Relaxed structures from a DFT study of interstitial H near the interface of SiO2 on the polar faces of 4H-SiC

They can include metastable forms and reference structures, such as a clean host or a free molecule. Learned potentials proposed many of the starting structures, and made any amorphous part.

A periodic cell (C182H17O126Si240, charge -1), relaxed in HSE06:
565
Lattice="10.6704 11.089 0 -11.524 11.089 0 -0.8096 0.6209 25.9901" pbc="T T T"
C 4.049 4.629 0.521
C 3.624 15.718 0.514
C 3.158 7.618 0.643
C 2.733 18.713 0.639
C 0.959 5.292 0.742
C -4.952 6.86 0.714
C 6.146 6.858 0.719
C -2.835 9.03 0.704
C 8.262 9.028 0.715
C -3.572 12.136 0.744
C -6.613 12.725 0.689
C 4.505 12.717 0.657
C 0.535 16.387 0.734
C 1.875 2.379 0.789
C -1.093 3.044 0.814
C -1.92 6.063 0.816
C 0.175 8.288 0.815
C -5.801 9.818 0.792
C 5.298 9.812 0.794
C -8.792 10.557 0.785
C 2.314 10.557 0.771
C -0.682 11.204 0.779
C 10.414 11.197 0.788
C 7.529 12.128 0.752
C 1.454 13.467 0.771
C -1.519 14.14 0.804
C -4.502 14.976 0.796
C 6.598 14.975 0.792
C -2.348 17.155 0.819
C -0.253 19.375 0.821
Si 2.741 5.849 1.183
Si 3.196 13.981 1.24
Si 2.318 16.938 1.179
Si -6.229 8.086 1.34
Si 4.864 8.081 1.341
Si -4.07 10.325 1.276
Si 7.024 10.322 1.286
Si -7.912 13.989 1.262
Si -5.799 16.215 1.306
Si 5.3 16.215 1.301
Si 0.595 3.576 1.408
Si -2.367 4.317 1.403
Si -0.234 6.583 1.444
Si -3.251 7.321 1.35
Si 1.888 8.816 1.352
Si -1.125 9.5 1.378
Si -7.075 11.04 1.382
Si 4.027 11.039 1.369
Si -10.076 11.748 1.402
Si 1.025 11.746 1.387
Si -4.939 13.262 1.367
Si 6.163 13.261 1.364
Si 0.173 14.664 1.394
Si -2.795 15.406 1.401
Si -0.661 17.67 1.449
Si -3.681 18.407 1.359
Si 1.459 19.904 1.359
Si -1.553 20.584 1.391
Si 9.197 12.449 1.518
Si -1.899 12.452 1.508
C 2.744 5.839 3.136
C 2.319 16.93 3.131
C -3.227 7.318 3.236
C -6.226 8.071 3.224
C 4.871 8.07 3.226
C 1.899 8.803 3.24
C -4.069 10.311 3.197
C 7.028 10.309 3.203
C 4.03 11.033 3.249
C 6.162 13.238 3.248
C -7.913 13.987 3.183
C 3.189 13.984 3.168
C -5.803 16.197 3.206
C 5.295 16.198 3.202
C -3.654 18.406 3.242
C 1.472 19.89 3.245
C 0.612 3.605 3.283
C -2.368 4.355 3.274
C -0.227 6.57 3.298
C -1.104 9.52 3.263
C -7.069 11.032 3.258
C -10.063 11.754 3.278
C 1.037 11.755 3.268
C -1.928 12.476 3.342
C -4.937 13.238 3.251
C 0.188 14.695 3.271
C -2.794 15.444 3.273
C -0.653 17.657 3.3
C -1.531 20.606 3.271
C 9.169 12.473 3.35
Si 2.333 4.125 3.835
Si 4.441 6.339 3.829
Si -4.51 8.571 3.837
Si 6.585 8.569 3.841
Si 4.877 14.474 3.848
Si 1.911 15.212 3.824
Si 4.016 17.429 3.827
Si 0.204 1.893 3.934
Si -0.658 4.843 3.9
Si -3.666 5.594 3.857
Si 1.492 7.071 3.856
Si -1.521 7.803 3.89
Si -7.496 9.304 3.874
Si 3.6 9.305 3.869
Si 0.612 10.024 3.882
Si -2.377 10.748 3.902
Si 8.719 10.747 3.909
Si -5.358 11.515 3.869
Si 5.738 11.516 3.867
Si -8.346 12.266 3.869
Si 2.753 12.265 3.86
Si -0.221 12.981 3.925
Si -3.231 13.72 3.897
Si 7.866 13.721 3.898
Si -6.221 14.474 3.853
Si -1.084 15.93 3.897
Si -4.093 16.681 3.86
Si 1.066 18.157 3.858
Si -1.949 18.889 3.895
Si 0.185 21.111 3.89
C 2.34 4.125 5.742
C -3.659 5.596 5.748
C 4.45 6.342 5.732
C -4.511 8.565 5.737
C 6.587 8.564 5.738
C 4.883 14.469 5.746
C 1.915 15.213 5.735
C -4.085 16.683 5.75
C 4.023 17.431 5.73
C 0.198 1.895 5.805
C -0.658 4.849 5.776
C 1.491 7.072 5.75
C -1.516 7.807 5.771
C -7.493 9.302 5.766
C 3.604 9.303 5.762
C 0.618 10.028 5.776
C -2.377 10.753 5.782
C 8.721 10.752 5.786
C -5.357 11.504 5.759
C 5.74 11.504 5.757
C -8.343 12.26 5.768
C 2.755 12.261 5.761
C -0.229 12.985 5.798
C -3.231 13.72 5.775
C 7.867 13.72 5.776
C -6.215 14.468 5.75
C -1.084 15.936 5.774
C 1.065 18.16 5.751
C -1.942 18.894 5.775
C 0.191 21.116 5.782
Si 0.637 3.628 6.385
Si -2.373 4.361 6.374
Si 2.76 5.843 6.385
Si -0.219 6.578 6.371
Si -3.235 7.327 6.362
Si -6.214 8.065 6.372
Si 4.882 8.066 6.37
Si 1.905 8.797 6.389
Si -1.089 9.53 6.399
Si -4.084 10.276 6.397
Si 7.012 10.276 6.398
Si -7.062 11.024 6.394
Si 4.034 11.025 6.39
Si -10.045 11.755 6.409
Si 1.053 11.756 6.403
Si -1.947 12.482 6.386
Si 9.149 12.482 6.389
Si -4.941 13.224 6.38
Si 6.156 13.225 6.379
Si -7.914 13.98 6.391
Si 3.184 13.98 6.387
Si 0.212 14.716 6.381
Si -2.799 15.448 6.374
Si -5.798 16.199 6.362
Si 5.3 16.199 6.36
Si 2.334 16.931 6.384
Si -0.644 17.665 6.373
Si -3.662 18.415 6.363
Si 1.479 19.884 6.393
Si -1.516 20.618 6.403
C -2.366 4.358 8.25
C -0.211 6.583 8.245
C -3.235 7.334 8.236
C -2.792 15.446 8.25
C -5.798 16.201 8.242
C 5.3 16.202 8.242
C -0.637 17.671 8.246
C -3.661 18.422 8.236
C 0.645 3.629 8.26
C 2.759 5.842 8.279
C -6.21 8.064 8.265
C 4.887 8.065 8.263
C -9.189 8.797 8.281
C 1.908 8.798 8.277
C -1.086 9.536 8.281
C -4.083 10.28 8.287
C 7.015 10.28 8.286
C -7.062 11.021 8.289
C 4.035 11.022 8.284
C -10.044 11.759 8.295
C 1.053 11.76 8.291
C -1.947 12.48 8.256
C 9.15 12.48 8.258
C -4.943 13.214 8.26
C 6.154 13.216 8.259
C -7.91 13.974 8.287
C 3.187 13.975 8.283
C 0.22 14.717 8.257
C 2.333 16.931 8.28
C -1.512 20.624 8.284
Si -1.056 3.106 8.849
Si -1.933 6.117 8.823
Si -1.481 14.194 8.848
Si -4.531 14.946 8.834
Si 6.566 14.947 8.833
Si -2.359 17.204 8.823
Si 1.053 5.347 8.911
Si -4.931 6.832 8.888
Si -7.906 7.566 8.917
Si 3.19 7.566 8.913
Si 0.199 8.301 8.899
Si -2.799 9.046 8.903
Si -5.787 9.784 8.923
Si 5.309 9.785 8.918
Si -8.764 10.522 8.918
Si 2.333 10.524 8.913
Si -11.76 11.266 8.909
Si -0.663 11.266 8.907
Si -3.648 12.007 8.916
Si 7.448 12.007 8.915
Si -6.64 12.741 8.941
Si 4.457 12.742 8.938
Si -9.613 13.491 8.926
Si 1.485 13.491 8.924
Si -7.49 15.697 8.916
Si 3.608 15.697 8.916
Si 0.628 16.435 8.911
Si -5.358 17.92 8.884
Si -0.227 19.389 8.903
Si -3.227 20.135 8.902
C -1.041 3.093 10.706
C -1.931 6.122 10.669
C -1.466 14.181 10.706
C -4.537 14.935 10.681
C 6.56 14.938 10.681
C -2.356 17.21 10.669
C 1.055 5.343 10.816
C -4.927 6.831 10.781
C -7.899 7.568 10.82
C 3.198 7.568 10.813
C 0.197 8.296 10.785
C -2.798 9.046 10.794
C -5.784 9.784 10.824
C 5.313 9.785 10.818
C -8.766 10.524 10.803
C 2.332 10.526 10.798
C -11.762 11.274 10.797
C -0.665 11.274 10.795
C -3.642 12.012 10.823
C 7.455 12.013 10.821
C -9.613 13.499 10.828
C 1.485 13.5 10.826
C -7.483 15.698 10.819
C 3.615 15.699 10.819
C 0.629 16.431 10.818
C -5.352 17.918 10.775
C -0.228 19.384 10.79
C -3.225 20.134 10.793
C -6.641 12.74 10.866
C 4.457 12.742 10.862
Si -2.361 4.356 11.088
Si -2.787 15.442 11.087
Si -5.322 5.094 11.384
Si 2.768 5.845 11.448
Si -0.254 6.563 11.396
Si -3.211 7.3 11.387
Si -9.195 8.799 11.42
Si 1.901 8.8 11.41
Si -1.08 9.543 11.393
Si -4.073 10.281 11.44
Si 7.023 10.281 11.435
Si -10.049 11.765 11.405
Si 1.049 11.766 11.404
Si -4.914 13.253 11.449
Si 6.182 13.255 11.446
Si -5.748 16.181 11.381
Si -0.679 17.65 11.396
Si -3.637 18.387 11.382
Si -1.507 20.631 11.392
Si -1.507 1.427 11.451
Si 0.606 3.623 11.454
Si -6.191 8.061 11.464
Si 4.908 8.059 11.452
Si -7.071 10.998 11.48
Si 4.027 11.001 11.474
Si -1.933 12.514 11.454
Si -7.92 13.991 11.499
Si 3.178 13.992 11.499
Si 0.181 14.71 11.457
Si 2.342 16.933 11.452
C -2.352 4.34 12.809
C -2.778 15.425 12.808
C -5.273 5.082 13.259
C 2.789 5.861 13.348
C -0.28 6.534 13.293
C -3.19 7.269 13.278
C -9.211 8.796 13.294
C 1.886 8.797 13.278
C -1.074 9.558 13.258
C -4.072 10.281 13.325
C 7.026 10.281 13.32
C -10.043 11.767 13.259
C 1.054 11.768 13.256
C -5.7 16.169 13.255
C -0.705 17.62 13.295
C -3.616 18.356 13.274
C -1.502 20.646 13.258
C -1.51 1.453 13.423
C 0.568 3.627 13.403
C -6.17 8.056 13.401
C 4.931 8.053 13.381
C -7.073 10.981 13.398
C 4.029 10.984 13.392
C -1.936 12.54 13.426
C -4.898 13.267 13.377
C 6.201 13.269 13.373
C 0.142 14.714 13.408
C 2.365 16.949 13.353
C -7.938 14.012 13.457
C 3.161 14.013 13.457
Si -0.898 4.795 13.839
Si -3.453 5.438 13.786
Si -1.497 7.817 13.848
Si -1.326 15.88 13.84
Si -3.88 16.523 13.782
Si -1.923 18.902 13.84
Si -2.736 2.884 13.868
Si -6.533 6.299 13.917
Si 4.562 6.299 13.906
Si 1.428 7.076 13.888
Si 6.671 8.526 13.949
Si -10.474 10.046 13.878
Si 0.627 10.047 13.876
Si -2.362 10.772 13.931
Si 8.734 10.775 13.922
Si -3.163 13.97 13.87
Si 1.002 18.16 13.895
Si 0.229 1.874 13.986
Si 2.249 4.201 14.037
Si -4.423 8.528 13.964
Si -7.53 9.216 14.036
Si 3.571 9.215 14.005
Si -5.35 11.519 13.966
Si 5.75 11.523 13.963
Si -8.358 12.236 13.958
Si 2.738 12.237 13.956
Si -0.198 12.959 13.995
Si -6.17 14.505 13.952
Si 4.929 14.506 13.954
Si 1.824 15.289 14.042
C -2.372 4.408 15.126
C -2.801 15.498 15.124
H 1.271 7.152 15.335
H 0.849 18.231 15.344
O -6.288 6.16 15.541
O 4.805 6.164 15.53
O -1.554 7.943 15.473
O -10.426 10.214 15.52
O 0.688 10.211 15.514
O -1.98 19.033 15.468
O 0.431 1.659 15.644
O 1.985 4.496 15.648
O -4.094 8.563 15.587
O 7 8.562 15.577
O 3.376 8.924 15.609
O -2.355 10.507 15.553
O 8.741 10.512 15.551
O -5.47 11.533 15.578
O 5.658 11.549 15.578
O -8.571 12.116 15.585
O 2.529 12.121 15.58
O 0 12.737 15.649
O -6.004 14.724 15.577
O 5.104 14.722 15.579
O -7.744 8.944 15.652
O 1.566 15.595 15.653
Si -2.599 9 16.147
Si -3.032 20.093 16.119
H -2.388 4.451 16.211
Si -9.995 11.632 16.212
Si 1.109 11.629 16.219
H -2.819 15.537 16.208
Si -6.337 16.007 16.504
Si 4.772 16.003 16.513
H -0.695 1.813 17.092
Si 2.403 5.151 17.082
O 2.478 6.762 17.061
Si 3.139 8.248 17.077
Si -7.963 8.259 17.125
Si -5.3 11.862 17.14
Si 5.809 11.858 17.145
Si 1.99 16.239 17.091
O 2.065 17.853 17.088
H -1.143 12.806 17.181
O -4.075 12.902 17.273
O 7.033 12.892 17.328
O 3.46 15.649 17.381
O -7.646 15.657 17.378
O -4.822 5.28 17.649
O -5.258 16.379 17.637
O 4.604 8.172 17.743
O -2.336 8.966 17.699
O -6.634 12.582 17.731
O 4.471 12.565 17.733
O -2.765 20.039 17.685
O -6.504 8.214 17.802
O -9.88 11.487 17.809
O 1.227 11.5 17.809
O -5.017 10.448 17.876
O 6.088 10.424 17.857
O -1.076 1.597 17.951
O 2.197 9.149 17.995
O -1.557 12.623 18.03
O -8.976 9.108 18.063
O 1.508 4.621 18.317
O 1.094 15.706 18.323
Si -2.964 13.298 18.384
Si 8.183 13.297 18.391
O -2.806 14.923 18.429
O -2.384 3.828 18.518
Si 5.59 9.082 18.626
Si -5.468 9.103 18.672
O -2.559 17.587 18.714
O -2.145 6.539 18.767
Si -9.612 10.319 18.93
Si 1.466 10.279 18.904
Si -3.125 19.087 18.936
Si -2.611 8.093 19.044
O -4.252 8.157 19.118
Si -6.99 13.332 19.127
Si 4.123 13.313 19.133
O -4.731 19.182 19.054
Si -5.217 5.044 19.246
O -8.555 13.712 19.244
Si -5.654 16.15 19.234
O 2.567 13.713 19.254
O -6.079 14.61 19.409
O 5.055 14.579 19.409
Si -2.404 5.129 19.505
O 0.081 9.784 19.474
Si -2.828 16.168 19.464
Si 1.874 3.733 19.639
Si 1.455 14.806 19.64
O -0.353 21.092 19.639
H -6.278 5.939 19.699
H -6.69 17.067 19.7
O 7.757 12.582 19.781
O -3.506 12.737 19.79
O -6.252 9.59 19.985
O 4.848 9.561 19.959
O -3.89 5.24 20.142
O 2.497 10.655 20.131
O -4.305 16.328 20.107
O 0.516 3.033 20.17
O -8.606 10.678 20.162
O 0.098 14.105 20.155
O -1.899 8.679 20.31
O -6.598 12.281 20.274
O 4.521 12.253 20.273
O -2.469 19.69 20.266
Si 4.03 10.764 20.644
O -1.761 15.902 20.636
O -1.331 4.856 20.676
Si -7.055 10.793 20.665
Si -1.422 20.782 20.81
O 2.436 4.659 20.871
Si -0.868 9.961 20.888
O 2.003 15.739 20.878
O -2.304 10.856 21.224
Si -0.516 3.607 21.294
O 9.259 10.983 21.297
H -0.059 11.157 21.313
Si -2.99 12.279 21.258
Si 8.256 12.261 21.276
Si -0.957 14.638 21.272
O -1.539 2.454 21.749
O -1.978 13.491 21.713
O 1.059 6.692 21.771
O 0.617 17.768 21.771
O -0.274 9.007 22.145
O -0.655 20.102 22.067
Si 1.653 5.248 22.173
O -6.622 10.717 22.221
O 4.517 10.679 22.195
O 6.931 12.016 22.199
O -4.312 12.227 22.233
Si 1.206 16.308 22.174
O 0.427 4.202 22.489
O -0.033 15.277 22.471
Si 0.171 7.635 22.754
Si -0.23 18.721 22.764
Si 5.62 11.521 23.043
Si -5.517 11.559 23.075
O -1.116 6.733 23.222
O -1.554 17.888 23.231
O 2.543 5.476 23.509
O 2.082 16.555 23.518
O 4.803 12.656 23.829
O -6.365 12.595 23.947
O 0.723 19.014 24.047
O -2.286 4.447 24.143
O 1.136 7.862 24.071
O -2.708 15.56 24.136
O -6.046 5.998 24.324
O -7.167 8.2 24.29
O -4.424 8.234 24.313
O 3.92 8.173 24.296
O -4.923 10.637 24.251
O 6.153 10.644 24.283
O -1.775 13.132 24.343
O -7.398 14.78 24.266
O 3.699 14.784 24.251
O -6.451 17.075 24.338
O -4.86 19.33 24.312
O -1.344 2.025 24.351
O -8.724 10.131 24.364
O 2.362 10.094 24.354
O -2.385 10.381 24.37
O -11.116 11.225 24.366
O -0.005 11.266 24.368
O -8.955 12.7 24.422
O 2.213 12.657 24.385
O -2.828 21.463 24.365
Si -1.505 5.857 24.494
Si -1.938 16.969 24.494
Si -7.85 16.256 24.62
Si 3.237 16.254 24.614
Si -5.79 7.517 24.836
Si 5.303 7.51 24.842
Si 2.413 8.538 24.773
Si -8.662 8.573 24.779
Si -3.785 9.674 24.828
Si 7.297 9.673 24.848
Si -7.492 13.295 24.807
Si 3.661 13.283 24.757
Si -9.619 11.325 24.935
Si 1.496 11.313 24.913
Si -1.472 11.637 24.9
Si 9.618 11.622 24.916
Si -2.307 3.113 25.08
Si -2.74 14.214 25.068
O -0.108 5.625 25.331
O -0.532 16.754 25.314
O -2.534 6.757 25.378
O -4.089 13.237 25.362
O 7.016 13.22 25.369
O -2.968 17.862 25.38
H 0.985 3.013 25.685
H -0.65 8.862 25.71
H 4.459 10.442 25.691
H -6.639 10.457 25.69
H 0.562 14.093 25.667
H -5.283 15.581 25.692
H 5.82 15.583 25.688
H -1.081 19.951 25.717
